Relaxed surfaces of Cr2O3 (Pbcn)

Miller indices refer to the conventional cell with roughly a = 7.2 Å, b = 5.0 Å, c = 5.2 Å. A slab's termination, or an adsorbate's site, needn't be the most stable one. Unless it was free, the lattice is the bulk crystal's, which may come from another functional.

A (100) slab (16 Cr and 24 O atoms), relaxed in r2SCAN:
40
Lattice="5.0176 0 0 0 5.1936 0 0 0 27.227" pbc="T T F"
O 4.535 1.967 7.185
O 0.483 4.564 7.185
Cr 3.869 0.229 7.585
Cr 1.149 2.826 7.585
O 2.242 1.308 8.139
O 2.775 3.905 8.139
Cr 3.744 2.418 8.932
Cr 1.274 5.015 8.932
O 4.477 0.533 9.364
O 0.541 3.129 9.364
O 1.974 0.559 10.71
O 3.043 3.156 10.71
Cr 1.265 2.412 11.085
Cr 3.753 5.008 11.085
O 4.752 1.303 11.823
O 0.266 3.9 11.823
Cr 1.256 0.193 12.563
Cr 3.762 2.79 12.563
O 1.969 2.061 12.92
O 3.048 4.658 12.92
O 4.478 2.061 14.307
O 0.539 4.658 14.307
Cr 3.765 0.193 14.664
Cr 1.253 2.79 14.664
O 2.243 1.303 15.404
O 2.775 3.9 15.404
Cr 3.774 2.412 16.143
Cr 1.244 5.009 16.143
O 4.483 0.559 16.517
O 0.535 3.156 16.517
O 1.968 0.533 17.863
O 3.05 3.13 17.863
Cr 1.235 2.419 18.295
Cr 3.782 5.016 18.295
O 4.751 1.308 19.088
O 0.267 3.905 19.088
Cr 1.36 0.23 19.642
Cr 3.658 2.827 19.642
O 2.026 1.968 20.042
O 2.992 4.565 20.042
